Relaxed structures from a DFT study of Mn substituting for Ru at the coincidence interface of RuAl(110) with Ti-terminated TiN(111)

They can include metastable forms and reference structures, such as a clean host or a free molecule. Learned potentials proposed many of the starting structures, and made any amorphous part.

A periodic cell (Al78MnN63Ru77Ti84, net moment 3.4 μB), relaxed in r2SCAN with the first 68 atoms held:
303
Lattice="-2.9827 8.4365 0 -17.8964 -4.2182 0 0.049 0.2962 22.4024" pbc="T T T"
N -12.57 -0.913 18.349
N -15.535 -0.338 18.343
N -14.607 4.693 18.337
N -14.542 -3.151 18.364
N -17.485 -2.55 18.403
N -9.612 -1.518 18.416
N -18.515 0.248 18.357
N -7.617 0.705 18.439
N -10.617 1.309 18.4
N -13.598 1.882 18.378
N -16.556 2.457 18.387
N -19.497 3.048 18.406
N -8.658 3.514 18.415
N -11.647 4.104 18.364
N -3.623 5.074 18.389
N -6.622 5.694 18.447
N -4.571 7.875 18.431
N -4.587 0.071 18.464
N -2.596 2.283 18.455
N -5.631 2.909 18.454
N -9.627 6.313 18.472
Ti -12.896 -2.577 19.523
Ti -15.791 -1.997 19.533
Ti -11.995 2.434 19.497
Ti -0.883 2.808 19.515
Ti -14.958 3.036 19.514
Ti -12.997 5.222 19.54
Ti -4.922 6.165 19.546
Ti -7.98 -0.923 19.558
Ti -10.929 -0.317 19.562
Ti -13.887 0.222 19.587
Ti -2.849 0.608 19.623
Ti -16.855 0.752 19.596
Ti -5.904 1.201 19.615
Ti -8.972 1.828 19.593
Ti -3.946 3.429 19.582
Ti -17.883 3.623 19.553
Ti -7.011 4.033 19.61
Ti -10.038 4.619 19.611
Ti -1.94 5.539 19.564
Ti -7.95 6.827 19.589
Ti -2.895 8.449 19.572
Ru -15.34 4.634 21.64
Ru -18.453 4.808 21.649
Ru -12.335 0.42 21.672
Ru -9.36 0.365 21.673
Ru -15.378 0.53 21.69
Ru -18.414 0.641 21.697
Ru -0.652 0.641 21.748
Ru -12.19 4.625 21.726
Ru -3.452 4.836 21.716
Ru -6.486 0.363 21.788
Ru -9.165 4.659 21.817
Ru -6.302 4.822 21.774
Al -10.859 -1.746 21.929
Al -13.932 -1.593 21.899
Al -17.003 -1.483 21.92
Ru -3.638 0.549 21.852
Al -13.752 2.548 21.922
Al -10.732 2.527 21.921
Al -16.845 2.63 21.941
Al -7.798 2.546 21.99
Al -4.996 2.647 22.024
Al -2.088 2.718 21.974
Al -19.919 2.755 21.967
Al -10.791 6.669 22.092
Al -4.99 6.977 22.1
Al -7.888 6.814 22.215
Al -16.957 -3.952 1.528
Ru -15.447 -1.879 1.534
Ru -12.422 -1.933 1.526
Al -16.937 0.246 1.51
Al -13.91 0.188 1.492
Al -10.907 0.158 1.508
Ru -15.397 2.308 1.54
Al -16.908 4.434 1.472
Al -13.889 4.381 1.504
Al -2.031 4.484 1.549
Ru -9.429 -1.961 1.603
Ru -18.443 -1.839 1.586
Al -7.959 0.175 1.601
Al -2.044 0.272 1.617
Ru -12.386 2.273 1.556
Ru -9.415 2.279 1.6
Ru -6.466 2.315 1.644
Ru -18.426 2.36 1.562
Ru -3.512 2.359 1.633
Al -10.887 4.366 1.598
Al -4.965 4.454 1.626
Ru -3.509 6.598 1.637
Al -5.03 0.221 1.661
Al -7.904 4.407 1.664
Ru -9.443 6.493 1.734
Ru -6.46 6.567 1.741
Al -13.918 -1.898 3.643
Ru -15.423 0.208 3.605
Ru -12.417 0.199 3.613
Ru -18.382 4.439 3.6
Ru -15.413 4.419 3.619
Al -16.924 -1.892 3.683
Al -10.937 -1.912 3.684
Ru -18.421 0.222 3.652
Ru -9.443 0.196 3.675
Ru -6.48 0.206 3.746
Ru -3.516 0.223 3.721
Ru -0.513 0.232 3.684
Al -19.896 2.337 3.73
Al -16.914 2.315 3.663
Al -13.92 2.307 3.659
Al -10.926 2.307 3.704
Al -2.008 2.331 3.749
Ru -12.432 4.407 3.666
Ru -9.445 4.413 3.733
Ru -3.484 4.45 3.718
Al -7.952 2.317 3.764
Al -4.984 2.333 3.778
Ru -6.456 4.436 3.75
Al -10.956 6.525 3.781
Al -7.963 6.534 3.837
Al -4.959 6.552 3.818
Al -16.923 0.187 5.709
Al -13.927 0.213 5.674
Al -10.931 0.225 5.733
Al -19.811 4.424 5.676
Al -16.913 4.422 5.736
Ru -15.401 -1.907 5.753
Ru -12.425 -1.891 5.765
Ru -9.461 -1.88 5.838
Al -7.964 0.229 5.832
Al -2.05 0.21 5.751
Ru -18.396 2.299 5.806
Ru -15.43 2.317 5.762
Ru -12.444 2.337 5.777
Ru -9.46 2.344 5.844
Al -13.938 4.436 5.755
Al -10.963 4.446 5.808
Al -1.992 4.415 5.803
Ru -18.392 -1.982 5.879
Al -4.974 0.218 5.868
Ru -6.472 2.333 5.895
Ru -3.491 2.317 5.875
Al -7.971 4.442 5.852
Al -4.967 4.442 5.853
Ru -6.47 6.54 5.903
Ru -9.469 6.556 5.9
Ru -3.468 6.601 5.94
Al -13.893 -1.901 7.83
Ru -15.41 0.215 7.782
Ru -12.444 0.26 7.776
Al -13.978 2.363 7.849
Al -16.791 -1.879 7.882
Al -10.951 -1.862 7.91
Ru -18.361 0.13 7.884
Mn -0.441 0.161 7.861
Ru -9.472 0.272 7.91
Al -16.928 2.305 7.892
Al -11.002 2.386 7.912
Ru -18.472 4.394 7.89
Ru -15.444 4.442 7.872
Ru -12.475 4.476 7.914
Ru -6.464 0.246 7.99
Ru -3.375 0.186 7.983
Al -19.806 2.195 7.984
Al -4.957 2.306 8.025
Al -2.011 2.33 7.974
Al -8.003 2.357 8.005
Ru -6.5 4.418 7.974
Ru -3.479 4.406 7.957
Ru -9.503 4.477 7.955
Al -5.007 6.45 8.018
Al -10.976 6.595 8.003
Al -7.969 6.561 8.018
Al -13.939 0.239 9.705
Al -16.845 0.054 9.836
Al -11.047 0.375 9.819
Al -1.925 4.289 9.942
Al -16.855 4.391 9.887
Al -14.043 4.502 9.922
Al -4.902 0.203 10.012
Al -7.992 0.354 9.984
Al -19.693 4.306 10.034
Al -4.995 4.41 9.982
Al -11.103 4.521 9.992
Al -8.092 4.492 9.993
Ru -18.217 -2.086 10.095
Ru -15.213 -1.937 10.058
Ru -12.372 -1.755 10.124
Al -1.875 0.079 10.052
Ru -15.536 2.228 10.143
Ru -12.67 2.392 10.099
Ru -9.493 -1.753 10.241
Ru -18.38 2.172 10.192
Ru -9.649 2.417 10.187
Ru -3.424 6.426 10.183
Ru -6.461 6.505 10.226
Ru -9.497 6.63 10.242
Ru -3.374 2.245 10.265
Ru -6.497 2.407 10.274
Ti -12.949 -2.584 12.298
Ti -16.005 -1.996 12.292
Ti -13.885 0.228 12.326
Ti -11.797 2.435 12.305
Ti -1.043 2.82 12.308
Ti -14.822 3.023 12.304
Ti -17.89 3.635 12.348
Ti -12.864 5.226 12.319
Ti -1.999 5.739 12.34
Ti -4.982 6.304 12.321
Ti -7.953 6.831 12.331
Ti -7.925 -1.066 12.351
Ti -10.873 -0.459 12.354
Ti -3.07 0.612 12.4
Ti -16.908 0.902 12.376
Ti -5.959 1.192 12.391
Ti -8.838 1.831 12.373
Ti -3.954 3.425 12.37
Ti -6.878 4.018 12.4
Ti -9.843 4.62 12.417
Ti -3.068 8.467 12.415
N -14.268 -1.452 13.449
N -12.209 0.741 13.442
N -11.237 -2.086 13.474
N -17.266 -0.817 13.468
N -9.242 0.135 13.497
N -1.374 1.175 13.511
N -15.21 1.362 13.47
N -18.217 1.983 13.524
N -10.188 2.95 13.549
N -13.177 3.54 13.499
N -2.333 4.006 13.498
N -16.204 4.147 13.462
N -5.281 4.597 13.528
N -19.244 4.774 13.471
N -8.239 5.171 13.537
N -11.22 5.745 13.514
N -6.285 -0.471 13.566
N -4.315 1.769 13.554
N -7.23 2.361 13.577
N -3.323 6.805 13.557
N -6.303 7.389 13.575
Ti -14.587 -3.134 14.646
Ti -17.566 -2.516 14.682
Ti -9.573 -1.546 14.7
Ti -12.572 -0.931 14.674
Ti -15.572 -0.322 14.668
Ti -18.568 0.299 14.692
Ti -7.614 0.675 14.742
Ti -10.568 1.274 14.69
Ti -13.541 1.861 14.656
Ti -2.64 2.298 14.719
Ti -16.533 2.491 14.68
Ti -19.526 3.113 14.709
Ti -11.564 4.092 14.724
Ti -14.567 4.699 14.673
Ti -3.639 5.133 14.715
Ti -6.615 5.707 14.725
Ti -9.577 6.295 14.732
Ti -4.644 0.084 14.775
Ti -5.606 2.892 14.76
Ti -8.572 3.497 14.765
Ti -4.632 7.931 14.752
N -12.906 -2.606 15.907
N -15.885 -2.003 15.921
N -10.921 -0.392 15.934
N -13.902 0.206 15.909
N -16.881 0.806 15.926
N -11.911 2.413 15.934
N -14.893 3.013 15.916
N -17.874 3.625 15.932
N -12.909 5.235 15.936
N -7.934 -0.991 15.98
N -2.971 0.624 15.994
N -5.949 1.224 16.008
N -8.928 1.82 15.978
N -0.976 2.824 15.952
N -3.963 3.431 15.982
N -6.943 4.042 16
N -9.925 4.641 15.981
N -1.97 5.636 15.955
N -4.956 6.248 15.987
N -7.935 6.848 16.006
N -2.965 8.453 15.96
Ti -14.213 -1.465 17.145
Ti -13.266 3.557 17.149
Ti -11.241 -2.058 17.171
Ti -17.206 -0.875 17.167
Ti -6.282 -0.45 17.241
Ti -9.281 0.164 17.214
Ti -12.26 0.759 17.183
Ti -1.291 1.14 17.228
Ti -15.222 1.345 17.189
Ti -18.197 1.921 17.197
Ti -7.27 2.355 17.241
Ti -10.272 2.962 17.19
Ti -2.312 3.942 17.206
Ti -16.231 4.162 17.156
Ti -5.304 4.564 17.237
Ti -19.194 4.759 17.193
Ti -11.268 5.78 17.224
Ti -3.27 6.754 17.215
Ti -6.265 7.377 17.247
Ti -4.267 1.754 17.272
Ti -8.296 5.193 17.258

A periodic cell (Al78MnN63Ru77Ti84, net moment 3.4 μB), relaxed in r2SCAN with the first 68 atoms held:
303
Lattice="-2.9827 8.4365 0 -17.8964 -4.2182 0 0.049 0.2962 22.4024" pbc="T T T"
N -12.57 -0.913 18.349
N -15.535 -0.338 18.343
N -14.607 4.693 18.337
N -14.542 -3.151 18.364
N -17.485 -2.55 18.403
N -9.612 -1.518 18.416
N -18.515 0.248 18.357
N -7.617 0.705 18.439
N -10.617 1.309 18.4
N -13.598 1.882 18.378
N -16.556 2.457 18.387
N -19.497 3.048 18.406
N -8.658 3.514 18.415
N -11.647 4.104 18.364
N -3.623 5.074 18.389
N -6.622 5.694 18.447
N -4.571 7.875 18.431
N -4.587 0.071 18.464
N -2.596 2.283 18.455
N -5.631 2.909 18.454
N -9.627 6.313 18.472
Ti -12.896 -2.577 19.523
Ti -15.791 -1.997 19.533
Ti -11.995 2.434 19.497
Ti -0.883 2.808 19.515
Ti -14.958 3.036 19.514
Ti -12.997 5.222 19.54
Ti -4.922 6.165 19.546
Ti -7.98 -0.923 19.558
Ti -10.929 -0.317 19.562
Ti -13.887 0.222 19.587
Ti -2.849 0.608 19.623
Ti -16.855 0.752 19.596
Ti -5.904 1.201 19.615
Ti -8.972 1.828 19.593
Ti -3.946 3.429 19.582
Ti -17.883 3.623 19.553
Ti -7.011 4.033 19.61
Ti -10.038 4.619 19.611
Ti -1.94 5.539 19.564
Ti -7.95 6.827 19.589
Ti -2.895 8.449 19.572
Ru -15.34 4.634 21.64
Ru -18.453 4.808 21.649
Ru -12.335 0.42 21.672
Ru -9.36 0.365 21.673
Ru -15.378 0.53 21.69
Ru -18.414 0.641 21.697
Ru -0.652 0.641 21.748
Ru -12.19 4.625 21.726
Ru -3.452 4.836 21.716
Ru -6.486 0.363 21.788
Ru -9.165 4.659 21.817
Ru -6.302 4.822 21.774
Al -10.859 -1.746 21.929
Al -13.932 -1.593 21.899
Al -17.003 -1.483 21.92
Ru -3.638 0.549 21.852
Al -13.752 2.548 21.922
Al -10.732 2.527 21.921
Al -16.845 2.63 21.941
Al -7.798 2.546 21.99
Al -4.996 2.647 22.024
Al -2.088 2.718 21.974
Al -19.919 2.755 21.967
Al -10.791 6.669 22.092
Al -4.99 6.977 22.1
Al -7.888 6.814 22.215
Al -16.956 -3.954 1.537
Ru -15.447 -1.883 1.532
Ru -12.425 -1.937 1.526
Al -16.926 0.243 1.492
Al -13.91 0.186 1.491
Al -10.91 0.154 1.507
Ru -15.398 2.308 1.54
Al -16.919 4.433 1.488
Al -13.889 4.379 1.502
Al -2.035 4.482 1.539
Ru -9.429 -1.965 1.602
Ru -18.444 -1.845 1.589
Al -7.956 0.173 1.601
Al -2.047 0.267 1.63
Ru -12.386 2.27 1.556
Ru -9.417 2.274 1.599
Ru -6.463 2.309 1.646
Ru -18.426 2.36 1.561
Ru -3.511 2.353 1.632
Al -10.886 4.363 1.598
Al -7.911 4.403 1.649
Al -4.967 4.453 1.617
Ru -3.508 6.6 1.638
Al -5.013 0.218 1.682
Ru -9.443 6.492 1.733
Ru -6.461 6.568 1.741
Al -13.928 -1.91 3.645
Ru -18.399 0.219 3.615
Ru -15.423 0.204 3.605
Ru -12.423 0.191 3.613
Ru -18.405 4.43 3.632
Ru -15.412 4.416 3.617
Al -16.918 -1.903 3.681
Al -10.938 -1.918 3.68
Ru -9.447 0.189 3.671
Ru -6.477 0.203 3.746
Ru -0.512 0.223 3.699
Al -19.899 2.328 3.73
Al -16.913 2.321 3.659
Al -13.92 2.303 3.659
Al -10.927 2.301 3.705
Ru -12.431 4.401 3.664
Ru -9.445 4.41 3.731
Ru -6.477 4.429 3.724
Ru -3.491 4.441 3.701
Ru -3.493 0.227 3.763
Al -7.958 2.306 3.761
Al -4.975 2.325 3.792
Al -2.015 2.327 3.752
Al -10.955 6.521 3.779
Al -7.961 6.542 3.837
Al -4.964 6.548 3.818
Al -16.927 0.186 5.705
Al -13.936 0.201 5.679
Al -10.937 0.219 5.73
Al -16.904 4.416 5.73
Al -13.935 4.426 5.75
Al -1.927 4.41 5.699
Ru -18.389 -1.934 5.822
Ru -15.411 -1.922 5.761
Ru -12.427 -1.899 5.761
Ru -9.466 -1.889 5.833
Al -7.971 0.219 5.823
Al -1.99 0.199 5.848
Ru -18.391 2.297 5.801
Ru -15.431 2.307 5.761
Ru -12.448 2.328 5.777
Ru -9.462 2.338 5.845
Al -19.881 4.396 5.776
Al -10.96 4.438 5.808
Al -5.034 4.424 5.771
Al -4.975 0.226 5.874
Ru -6.482 2.322 5.891
Al -7.967 4.437 5.853
Ru -9.469 6.549 5.897
Ru -6.472 6.542 5.903
Ru -3.472 6.45 5.93
Ru -3.481 2.384 5.962
Al -13.883 -1.904 7.833
Ru -15.443 0.174 7.78
Ru -12.451 0.249 7.777
Al -13.99 2.332 7.849
Al -16.869 -1.964 7.89
Al -10.949 -1.872 7.906
Ru -18.463 0.136 7.886
Ru -0.449 0.121 7.934
Ru -9.481 0.265 7.9
Al -16.924 2.284 7.893
Al -11.003 2.375 7.91
Ru -18.36 4.406 7.883
Ru -15.423 4.429 7.866
Mn -3.454 4.391 7.892
Ru -12.473 4.458 7.911
Ru -6.501 0.21 7.986
Ru -3.474 0.204 7.998
Al -5.035 2.248 8.037
Al -1.897 2.186 8
Al -19.793 2.319 7.966
Al -7.993 2.359 8.003
Ru -6.417 4.428 7.965
Ru -9.491 4.464 7.958
Al -7.973 6.546 8.018
Al -10.988 6.567 7.999
Al -5.014 6.556 8.011
Al -13.955 0.222 9.699
Al -16.868 0.057 9.81
Al -11.046 0.365 9.815
Al -19.743 4.316 9.944
Al -16.833 4.394 9.895
Al -14.037 4.487 9.922
Al -1.836 0.06 10.005
Al -4.943 0.191 10.025
Al -8.015 0.335 9.979
Al -1.867 4.26 10.021
Al -5.068 4.402 10.04
Al -11.108 4.502 9.991
Al -8.07 4.479 9.985
Ru -15.219 -1.945 10.06
Ru -12.368 -1.763 10.123
Ru -15.542 2.21 10.146
Ru -12.675 2.372 10.096
Ru -18.207 -2.061 10.176
Ru -9.497 -1.77 10.239
Ru -18.393 2.209 10.198
Ru -3.389 2.244 10.241
Ru -9.65 2.408 10.183
Ru -3.429 6.318 10.152
Ru -6.469 6.517 10.224
Ru -9.506 6.601 10.244
Ru -6.511 2.375 10.266
Ti -12.952 -2.582 12.3
Ti -16.002 -1.99 12.292
Ti -13.885 0.231 12.324
Ti -11.798 2.437 12.303
Ti -14.826 3.021 12.304
Ti -17.893 3.63 12.335
Ti -12.866 5.228 12.319
Ti -4.981 6.302 12.32
Ti -7.951 6.838 12.332
Ti -7.923 -1.066 12.354
Ti -10.872 -0.454 12.354
Ti -3.059 0.621 12.371
Ti -16.915 0.893 12.364
Ti -5.955 1.202 12.401
Ti -8.837 1.836 12.373
Ti -1.035 2.825 12.363
Ti -3.946 3.444 12.363
Ti -6.88 4.029 12.414
Ti -9.842 4.623 12.412
Ti -1.995 5.732 12.362
Ti -3.056 8.468 12.402
N -12.209 0.743 13.441
N -11.237 -2.084 13.474
N -14.267 -1.449 13.451
N -17.261 -0.818 13.487
N -9.24 0.138 13.496
N -1.368 1.168 13.514
N -15.214 1.362 13.468
N -4.308 1.775 13.546
N -18.212 1.982 13.526
N -10.188 2.953 13.548
N -13.179 3.541 13.497
N -2.334 4.011 13.516
N -16.205 4.147 13.46
N -5.279 4.601 13.532
N -19.242 4.774 13.462
N -8.24 5.176 13.537
N -11.219 5.747 13.513
N -3.322 6.809 13.55
N -6.284 -0.466 13.564
N -7.228 2.366 13.578
N -6.299 7.399 13.568
Ti -14.587 -3.134 14.644
Ti -17.56 -2.521 14.692
Ti -9.573 -1.543 14.7
Ti -12.571 -0.93 14.674
Ti -15.571 -0.321 14.668
Ti -18.565 0.303 14.707
Ti -7.613 0.678 14.743
Ti -10.567 1.276 14.689
Ti -13.54 1.863 14.656
Ti -2.644 2.299 14.72
Ti -16.532 2.492 14.677
Ti -19.524 3.114 14.708
Ti -11.565 4.094 14.723
Ti -14.565 4.701 14.672
Ti -3.64 5.135 14.716
Ti -6.613 5.712 14.727
Ti -9.575 6.298 14.732
Ti -4.63 7.932 14.746
Ti -4.64 0.088 14.771
Ti -5.604 2.897 14.76
Ti -8.57 3.5 14.766
N -12.905 -2.605 15.907
N -15.882 -2.004 15.923
N -10.92 -0.39 15.933
N -13.901 0.207 15.909
N -16.879 0.807 15.928
N -11.911 2.415 15.933
N -14.893 3.014 15.915
N -17.873 3.626 15.932
N -12.909 5.236 15.935
N -7.933 -0.989 15.979
N -2.971 0.625 15.992
N -5.947 1.226 16.006
N -8.928 1.821 15.978
N -0.976 2.822 15.956
N -3.962 3.432 15.983
N -6.943 4.044 16
N -9.925 4.642 15.98
N -1.97 5.638 15.959
N -4.956 6.25 15.988
N -7.934 6.851 16.005
N -2.964 8.451 15.96
Ti -14.213 -1.465 17.144
Ti -13.266 3.557 17.149
Ti -11.24 -2.057 17.17
Ti -17.205 -0.875 17.17
Ti -6.282 -0.45 17.24
Ti -9.281 0.164 17.213
Ti -12.26 0.759 17.182
Ti -1.291 1.14 17.229
Ti -15.221 1.345 17.189
Ti -18.196 1.922 17.199
Ti -7.27 2.356 17.241
Ti -10.272 2.963 17.19
Ti -2.312 3.942 17.208
Ti -16.23 4.163 17.155
Ti -5.304 4.566 17.238
Ti -19.193 4.759 17.193
Ti -11.268 5.781 17.223
Ti -3.269 6.755 17.214
Ti -6.265 7.378 17.246
Ti -4.268 1.754 17.272
Ti -8.296 5.194 17.259

A periodic cell (Al78MnN63Ru77Ti84, net moment 3.3 μB), relaxed in r2SCAN with the first 68 atoms held:
303
Lattice="-2.9827 8.4365 0 -17.8964 -4.2182 0 0.049 0.2962 22.4024" pbc="T T T"
N -12.57 -0.913 18.349
N -15.535 -0.338 18.343
N -14.607 4.693 18.337
N -14.542 -3.151 18.364
N -17.485 -2.55 18.403
N -9.612 -1.518 18.416
N -18.515 0.248 18.357
N -7.617 0.705 18.439
N -10.617 1.309 18.4
N -13.598 1.882 18.378
N -16.556 2.457 18.387
N -19.497 3.048 18.406
N -8.658 3.514 18.415
N -11.647 4.104 18.364
N -3.623 5.074 18.389
N -6.622 5.694 18.447
N -4.571 7.875 18.431
N -4.587 0.071 18.464
N -2.596 2.283 18.455
N -5.631 2.909 18.454
N -9.627 6.313 18.472
Ti -12.896 -2.577 19.523
Ti -15.791 -1.997 19.533
Ti -11.995 2.434 19.497
Ti -0.883 2.808 19.515
Ti -14.958 3.036 19.514
Ti -12.997 5.222 19.54
Ti -4.922 6.165 19.546
Ti -7.98 -0.923 19.558
Ti -10.929 -0.317 19.562
Ti -13.887 0.222 19.587
Ti -2.849 0.608 19.623
Ti -16.855 0.752 19.596
Ti -5.904 1.201 19.615
Ti -8.972 1.828 19.593
Ti -3.946 3.429 19.582
Ti -17.883 3.623 19.553
Ti -7.011 4.033 19.61
Ti -10.038 4.619 19.611
Ti -1.94 5.539 19.564
Ti -7.95 6.827 19.589
Ti -2.895 8.449 19.572
Ru -15.34 4.634 21.64
Ru -18.453 4.808 21.649
Ru -12.335 0.42 21.672
Ru -9.36 0.365 21.673
Ru -15.378 0.53 21.69
Ru -18.414 0.641 21.697
Ru -0.652 0.641 21.748
Ru -12.19 4.625 21.726
Ru -3.452 4.836 21.716
Ru -6.486 0.363 21.788
Ru -9.165 4.659 21.817
Ru -6.302 4.822 21.774
Al -10.859 -1.746 21.929
Al -13.932 -1.593 21.899
Al -17.003 -1.483 21.92
Ru -3.638 0.549 21.852
Al -13.752 2.548 21.922
Al -10.732 2.527 21.921
Al -16.845 2.63 21.941
Al -7.798 2.546 21.99
Al -4.996 2.647 22.024
Al -2.088 2.718 21.974
Al -19.919 2.755 21.967
Al -10.791 6.669 22.092
Al -4.99 6.977 22.1
Al -7.888 6.814 22.215
Al -16.953 -3.949 1.532
Ru -15.446 -1.877 1.534
Ru -12.425 -1.935 1.526
Al -16.933 0.248 1.505
Al -13.908 0.189 1.491
Al -10.916 0.158 1.494
Ru -15.397 2.31 1.541
Al -16.918 4.436 1.487
Al -13.888 4.382 1.504
Al -2.032 4.486 1.543
Ru -9.429 -1.961 1.603
Ru -18.442 -1.837 1.586
Al -7.954 0.178 1.596
Al -2.037 0.271 1.61
Ru -12.386 2.275 1.555
Ru -9.415 2.283 1.601
Ru -6.463 2.316 1.645
Ru -18.425 2.364 1.56
Ru -3.511 2.358 1.633
Al -10.883 4.368 1.602
Al -4.969 4.454 1.626
Ru -3.506 6.602 1.637
Al -5.018 0.22 1.67
Al -7.903 4.407 1.668
Ru -9.441 6.494 1.734
Ru -6.46 6.565 1.74
Al -13.922 -1.9 3.646
Ru -18.415 0.23 3.643
Ru -15.42 0.213 3.606
Ru -12.421 0.2 3.612
Ru -9.463 0.198 3.644
Ru -18.402 4.443 3.633
Ru -15.415 4.42 3.617
Al -16.918 -1.886 3.679
Al -10.941 -1.913 3.682
Ru -6.474 0.21 3.736
Ru -3.473 0.228 3.723
Ru -0.505 0.235 3.692
Al -19.893 2.338 3.723
Al -16.916 2.326 3.657
Al -13.914 2.313 3.658
Al -10.927 2.318 3.707
Al -2.004 2.338 3.741
Ru -12.428 4.414 3.664
Ru -9.439 4.421 3.739
Ru -3.486 4.447 3.709
Al -7.949 2.318 3.771
Al -4.984 2.327 3.79
Ru -6.456 4.431 3.759
Al -10.948 6.532 3.786
Al -7.959 6.541 3.843
Al -4.96 6.548 3.809
Al -16.916 0.2 5.704
Al -13.922 0.217 5.679
Al -10.927 0.234 5.731
Al -8.033 0.229 5.734
Al -16.904 4.428 5.734
Al -13.934 4.439 5.748
Ru -18.388 -1.916 5.82
Ru -15.407 -1.908 5.759
Ru -12.426 -1.886 5.766
Ru -9.467 -1.878 5.833
Al -4.913 0.22 5.782
Al -1.984 0.205 5.832
Ru -18.393 2.307 5.801
Ru -15.43 2.32 5.757
Ru -12.443 2.343 5.779
Ru -9.461 2.356 5.847
Al -19.876 4.419 5.775
Al -1.986 4.417 5.788
Al -10.956 4.463 5.809
Ru -3.472 2.318 5.877
Al -7.963 4.445 5.864
Al -4.972 4.415 5.858
Ru -6.455 6.537 5.901
Ru -3.463 6.526 5.868
Ru -6.473 2.258 5.971
Ru -9.461 6.629 5.959
Al -13.879 -1.9 7.836
Ru -15.419 0.184 7.775
Ru -12.427 0.259 7.783
Al -13.985 2.337 7.846
Al -16.856 -1.953 7.89
Al -10.938 -1.855 7.911
Ru -18.37 0.155 7.872
Mn -6.482 0.242 7.915
Ru -0.469 0.162 7.929
Ru -9.391 0.283 7.915
Al -16.914 2.301 7.89
Al -10.989 2.387 7.911
Ru -18.372 4.401 7.881
Ru -15.421 4.441 7.867
Ru -12.484 4.454 7.915
Ru -3.528 0.202 7.974
Al -19.844 2.285 7.967
Al -1.954 2.271 7.977
Al -8.05 2.442 8.024
Al -4.902 2.378 8.031
Ru -6.47 4.427 7.984
Ru -3.441 4.421 7.954
Ru -9.51 4.506 7.962
Al -11.039 6.536 7.998
Al -7.914 6.506 8.022
Al -4.956 6.516 8.004
Al -13.938 0.233 9.699
Al -16.842 0.072 9.816
Al -11.015 0.38 9.811
Al -19.748 4.338 9.939
Al -1.904 4.307 9.949
Al -16.834 4.404 9.891
Al -14.038 4.498 9.928
Al -1.864 0.106 9.989
Al -8.044 0.384 10.046
Al -4.978 4.424 9.981
Al -11.107 4.531 9.997
Al -8.098 4.529 10
Ru -15.208 -1.935 10.064
Ru -12.355 -1.746 10.129
Al -4.849 0.211 10.082
Ru -15.529 2.225 10.141
Ru -12.663 2.383 10.094
Ru -18.202 -2.024 10.165
Ru -9.481 -1.758 10.235
Ru -18.378 2.221 10.2
Ru -9.644 2.448 10.193
Ru -6.5 2.401 10.239
Ru -3.42 6.422 10.218
Ru -6.452 6.512 10.224
Ru -9.495 6.712 10.172
Ru -3.379 2.265 10.26
Ti -12.953 -2.582 12.299
Ti -16.007 -1.989 12.291
Ti -13.892 0.228 12.325
Ti -11.802 2.436 12.303
Ti -1.046 2.824 12.343
Ti -14.828 3.022 12.305
Ti -17.893 3.628 12.331
Ti -12.87 5.227 12.324
Ti -4.98 6.298 12.325
Ti -7.948 6.829 12.33
Ti -7.931 -1.067 12.36
Ti -10.878 -0.456 12.353
Ti -3.059 0.614 12.391
Ti -16.919 0.891 12.367
Ti -5.965 1.185 12.385
Ti -8.845 1.83 12.39
Ti -3.951 3.432 12.371
Ti -6.881 4.016 12.392
Ti -9.848 4.615 12.427
Ti -2.002 5.737 12.352
Ti -3.059 8.465 12.399
N -12.213 0.742 13.441
N -11.24 -2.085 13.475
N -14.27 -1.451 13.451
N -17.268 -0.819 13.484
N -9.243 0.133 13.503
N -1.369 1.168 13.514
N -15.217 1.361 13.468
N -4.316 1.766 13.548
N -18.215 1.981 13.525
N -13.181 3.54 13.498
N -2.339 4.008 13.51
N -16.208 4.147 13.46
N -5.284 4.594 13.527
N -19.243 4.773 13.46
N -8.238 5.169 13.534
N -11.223 5.744 13.516
N -6.284 -0.473 13.563
N -7.23 2.36 13.572
N -10.193 2.952 13.553
N -3.323 6.807 13.559
N -6.305 7.391 13.57
Ti -14.588 -3.135 14.642
Ti -17.566 -2.521 14.686
Ti -9.575 -1.547 14.701
Ti -12.574 -0.931 14.673
Ti -15.575 -0.321 14.668
Ti -18.57 0.301 14.702
Ti -7.613 0.674 14.745
Ti -10.572 1.275 14.692
Ti -13.543 1.862 14.656
Ti -2.643 2.296 14.724
Ti -16.535 2.491 14.677
Ti -19.526 3.114 14.707
Ti -11.567 4.093 14.725
Ti -14.569 4.7 14.674
Ti -3.641 5.132 14.718
Ti -6.617 5.706 14.722
Ti -9.577 6.294 14.731
Ti -4.632 7.929 14.749
Ti -4.643 0.084 14.771
Ti -5.608 2.892 14.755
Ti -8.571 3.499 14.765
N -12.907 -2.606 15.907
N -15.884 -2.004 15.922
N -10.922 -0.392 15.934
N -13.903 0.206 15.909
N -16.881 0.807 15.927
N -11.913 2.413 15.934
N -14.895 3.013 15.915
N -17.874 3.625 15.931
N -12.911 5.235 15.937
N -7.933 -0.992 15.98
N -2.972 0.622 15.993
N -5.949 1.224 16.006
N -8.929 1.82 15.978
N -0.977 2.822 15.955
N -3.965 3.429 15.983
N -6.943 4.04 15.999
N -9.926 4.641 15.981
N -1.971 5.637 15.958
N -4.959 6.248 15.988
N -7.935 6.847 16.004
N -2.965 8.451 15.96
Ti -14.213 -1.466 17.144
Ti -13.266 3.557 17.149
Ti -11.242 -2.058 17.172
Ti -17.206 -0.876 17.168
Ti -6.282 -0.451 17.241
Ti -9.281 0.164 17.214
Ti -12.261 0.759 17.183
Ti -1.291 1.14 17.228
Ti -15.222 1.345 17.189
Ti -18.197 1.922 17.198
Ti -7.271 2.355 17.241
Ti -10.273 2.962 17.192
Ti -2.313 3.941 17.208
Ti -16.231 4.162 17.155
Ti -5.304 4.565 17.237
Ti -19.194 4.759 17.193
Ti -11.269 5.781 17.224
Ti -3.27 6.755 17.214
Ti -6.265 7.377 17.247
Ti -4.268 1.754 17.271
Ti -8.296 5.193 17.259
